Relaxed crystal structures

DyBeGe (P-6m2), relaxed in r2SCAN:
{"group": "P-6m2", "cell": {"a": 3.907, "c": 12.132}, "sites": [["Dy", "1a", 0, 0, 0], ["Dy", "2g", 0, 0, 0.3332], ["Be", "1d", "1/3", "2/3", 0.5], ["Be", "2i", "2/3", "1/3", 0.1623], ["Ge", "1f", "2/3", "1/3", 0.5], ["Ge", "2h", "1/3", "2/3", 0.1687]]}

TbDy3Al8 (R3m), relaxed in r2SCAN:
{"group": "R3m", "cell": {"a": 5.543, "c": 27.114}, "sites": [["Tb", "3a", 0, 0, 0], ["Dy", "3a", 0, 0, 0.1251], ["Dy", "3a", 0, 0, 0.5], ["Dy", "3a", 0, 0, 0.6251], ["Al", "3a", 0, 0, 0.3125], ["Al", "3a", 0, 0, 0.8126], ["Al", "9b", 0.1666, 0.8334, 0.396], ["Al", "9b", 0.1667, 0.8333, 0.8958]]}

Dy2Ga2Al (C2/m), relaxed in r2SCAN:
{"group": "C2/m", "cell": {"a": 10.876, "b": 4.315, "c": 10.376, "beta": 117.95}, "sites": [["Dy", "4i", 0.0051, 0, 0.1788], ["Dy", "4i", 0.1834, 0, 0.6009], ["Ga", "4i", 0.3622, 0, 0.9346], ["Ga", "4i", 0.4775, 0, 0.613], ["Al", "4i", 0.2835, 0, 0.1487]]}

Dy2Ga2Al (Immm), relaxed in r2SCAN:
{"group": "Immm", "cell": {"a": 4.097, "b": 5.831, "c": 9.024}, "sites": [["Dy", "4j", 0.5, 0, 0.2897], ["Ga", "4h", 0, 0.2219, 0.5], ["Al", "2a", 0, 0, 0]]}

DyZnSn (P63/mmc), relaxed in r2SCAN:
{"group": "P6_3/mmc", "cell": {"a": 4.449, "c": 16.011}, "sites": [["Dy", "2a", 0, 0, 0], ["Dy", "2b", 0, 0, 0.25], ["Zn", "4f", "1/3", "2/3", 0.1615], ["Sn", "4f", "1/3", "2/3", 0.6142]]}

Dy5Hg2Bi (I4/mcm), relaxed in r2SCAN:
{"group": "I4/mcm", "cell": {"a": 8.24, "c": 13.108}, "sites": [["Dy", "4c", 0, 0, 0], ["Dy", "16l", 0.1532, 0.6532, 0.1452], ["Hg", "8h", 0.3599, 0.8599, 0], ["Bi", "4a", 0, 0, 0.25]]}

Dy3Al (P63/mmc), relaxed in r2SCAN:
{"group": "P6_3/mmc", "cell": {"a": 6.81, "c": 5.247}, "sites": [["Dy", "6h", 0.8242, 0.6484, 0.25], ["Al", "2c", "1/3", "2/3", 0.25]]}

Dy5Hg2Sn (I4/mcm), relaxed in r2SCAN:
{"group": "I4/mcm", "cell": {"a": 8.203, "c": 13.025}, "sites": [["Dy", "4c", 0, 0, 0], ["Dy", "16l", 0.156, 0.656, 0.1474], ["Hg", "8h", 0.3628, 0.8628, 0], ["Sn", "4a", 0, 0, 0.25]]}
